Relaxed surfaces of AlMoTaO6 (Cmmm)

Miller indices refer to the conventional cell with roughly a = 6.5 Å, b = 6.6 Å, c = 8.8 Å. A slab's termination, or an adsorbate's site, needn't be the most stable one. Unless it was free, the lattice is the bulk crystal's, which may come from another functional.

A (100) slab with H added as an adsorbate (12 Al, 1 H, 12 Mo, 72 O and 12 Ta atoms), relaxed in RPBE with the first 66 atoms held:
109
Lattice="11.1046 0 0 -3.064 10.6735 0 0 0 24.2457" pbc="T T F"
O 0.003 0.004 6.223
O 4.023 5.341 6.223
O 8.721 1.795 6.301
O 6.403 3.541 6.301
O 1.637 7.132 6.3
O -0.681 8.878 6.3
O 2.414 0.811 7.431
Ta 9.896 0.911 7.41
O 6.433 1.169 7.445
O 0.113 2.544 7.431
Al 7.564 2.671 7.438
O 3.91 2.8 7.435
O 8.694 4.17 7.437
Ta 5.23 4.427 7.41
O 1.612 4.531 7.435
O 6.434 6.147 7.431
Ta 2.812 6.248 7.41
O -0.651 6.506 7.445
O 4.133 7.881 7.431
Al 0.48 8.007 7.438
O 7.93 8.137 7.435
O 1.61 9.507 7.437
Ta -1.855 9.764 7.41
O 5.633 9.867 7.435
Mo 4.497 0.797 7.627
Mo -0.475 4.542 7.627
Mo 8.518 6.133 7.627
Mo 3.545 9.879 7.627
Al 2.012 2.67 7.682
Al 6.032 8.007 7.682
O 0.002 0.003 8.912
O 8.699 1.823 8.912
O 6.437 3.528 8.912
O 4.022 5.339 8.912
O 1.615 7.16 8.912
O -0.648 8.865 8.912
O 4.411 0.851 9.558
O 2.01 2.668 9.558
O -0.399 4.475 9.558
O 8.432 6.188 9.558
O 6.03 8.005 9.558
O 3.621 9.811 9.558
Al 0 0 10.873
Al 5.552 0 10.873
O 1.995 0.172 10.876
O 6.65 1.457 10.861
Ta 3.219 1.758 10.873
Mo 8.593 1.892 10.873
O -0.385 1.965 10.876
O 4.406 3.372 10.87
Mo 6.532 3.444 10.873
Ta 0.801 3.579 10.873
O 8.475 3.88 10.884
O 2.025 5.165 10.87
Al -1.532 5.337 10.873
Al 4.02 5.337 10.873
O 6.015 5.508 10.876
O -0.435 6.793 10.861
Ta 7.239 7.095 10.873
Mo 1.508 7.229 10.873
O 3.635 7.302 10.876
O 8.426 8.709 10.87
Mo -0.552 8.781 10.873
Ta 4.822 8.916 10.873
O 1.391 9.217 10.884
O 6.046 10.502 10.87
O 4.417 0.864 12.193
O 2.019 2.672 12.191
O -0.378 4.484 12.178
O 8.434 6.196 12.194
O 6.033 7.997 12.19
O 3.636 9.813 12.178
O 8.696 1.803 12.836
O 3.987 5.348 12.815
O -0.667 8.853 12.833
O -3.056 10.661 12.841
O 6.405 3.53 12.869
O 1.603 7.155 12.907
Mo 4.531 0.768 14.113
Al 2.014 2.661 14.068
Mo -0.509 4.553 14.136
Mo 8.552 6.099 14.115
Al 6.041 7.998 14.065
Mo 3.518 9.896 14.137
Ta 2.908 6.182 14.174
O 2.43 0.795 14.32
Ta 9.906 0.897 14.338
O 6.434 1.203 14.308
O 0.122 2.526 14.318
Al 7.59 2.64 14.309
O 3.934 2.802 14.324
O 8.652 4.148 14.288
O 1.635 4.55 14.312
O 6.432 6.111 14.317
O -0.639 6.529 14.347
O 4.122 7.835 14.28
Al 0.454 8.02 14.254
O 7.945 8.113 14.325
O 1.578 9.485 14.295
Ta -1.855 9.757 14.349
O 5.64 9.85 14.325
Ta 5.305 4.362 14.405
O 8.737 1.784 15.457
O 6.44 3.512 15.539
O 4.017 5.335 15.492
O 1.654 7.181 15.519
O -0.671 8.87 15.457
O -3.056 10.664 15.537
H 1.306 6.845 16.354

A (100) slab (12 Al, 12 Mo, 72 O and 12 Ta atoms), relaxed in RPBE with the first 66 atoms held:
108
Lattice="11.1046 0 0 -3.064 10.6735 0 0 0 24.2457" pbc="T T F"
O 0.003 0.004 6.223
O 4.023 5.341 6.223
O 8.721 1.795 6.301
O 6.403 3.541 6.301
O 1.637 7.132 6.3
O -0.681 8.878 6.3
O 2.414 0.811 7.431
Ta 9.896 0.911 7.41
O 6.433 1.169 7.445
O 0.113 2.544 7.431
Al 7.564 2.671 7.438
O 3.91 2.8 7.435
O 8.694 4.17 7.437
Ta 5.23 4.427 7.41
O 1.612 4.531 7.435
O 6.434 6.147 7.431
Ta 2.812 6.248 7.41
O -0.651 6.506 7.445
O 4.133 7.881 7.431
Al 0.48 8.007 7.438
O 7.93 8.137 7.435
O 1.61 9.507 7.437
Ta -1.855 9.764 7.41
O 5.633 9.867 7.435
Mo 4.497 0.797 7.627
Mo -0.475 4.542 7.627
Mo 8.518 6.133 7.627
Mo 3.545 9.879 7.627
Al 2.012 2.67 7.682
Al 6.032 8.007 7.682
O 0.002 0.003 8.912
O 8.699 1.823 8.912
O 6.437 3.528 8.912
O 4.022 5.339 8.912
O 1.615 7.16 8.912
O -0.648 8.865 8.912
O 4.411 0.851 9.558
O 2.01 2.668 9.558
O -0.399 4.475 9.558
O 8.432 6.188 9.558
O 6.03 8.005 9.558
O 3.621 9.811 9.558
Al 0 0 10.873
Al 5.552 0 10.873
O 1.995 0.172 10.876
O 6.65 1.457 10.861
Ta 3.219 1.758 10.873
Mo 8.593 1.892 10.873
O -0.385 1.965 10.876
O 4.406 3.372 10.87
Mo 6.532 3.444 10.873
Ta 0.801 3.579 10.873
O 8.475 3.88 10.884
O 2.025 5.165 10.87
Al -1.532 5.337 10.873
Al 4.02 5.337 10.873
O 6.015 5.508 10.876
O -0.435 6.793 10.861
Ta 7.239 7.095 10.873
Mo 1.508 7.229 10.873
O 3.635 7.302 10.876
O 8.426 8.709 10.87
Mo -0.552 8.781 10.873
Ta 4.822 8.916 10.873
O 1.391 9.217 10.884
O 6.046 10.502 10.87
O 4.42 0.858 12.189
O 2.013 2.666 12.185
O -0.391 4.484 12.18
O 8.441 6.194 12.189
O 6.034 8.003 12.185
O 3.63 9.82 12.179
O 8.695 1.806 12.814
O 6.416 3.523 12.81
O 4.021 5.332 12.832
O 1.611 7.142 12.814
O -0.668 8.859 12.811
O -3.063 10.669 12.832
Mo 4.52 0.775 14.108
Al 2.005 2.669 14.064
Mo -0.503 4.559 14.125
Mo 8.539 6.113 14.107
Al 6.027 8.004 14.064
Mo 3.516 9.896 14.127
O 2.424 0.796 14.307
Ta 9.895 0.906 14.334
O 6.433 1.2 14.277
O 0.106 2.535 14.304
Al 7.558 2.669 14.312
O 3.92 2.784 14.311
O 8.661 4.154 14.263
Ta 5.222 4.424 14.337
O 1.607 4.531 14.309
O 6.446 6.133 14.307
Ta 2.813 6.247 14.334
O -0.65 6.535 14.274
O 4.127 7.87 14.304
Al 0.473 8.005 14.312
O 7.941 8.118 14.311
O 1.576 9.49 14.264
Ta -1.859 9.764 14.337
O 5.63 9.867 14.308
O 8.719 1.797 15.439
O 6.402 3.544 15.444
O 1.634 7.134 15.439
O -0.683 8.879 15.444
O 4.02 5.334 15.523
O 8.04 10.67 15.523
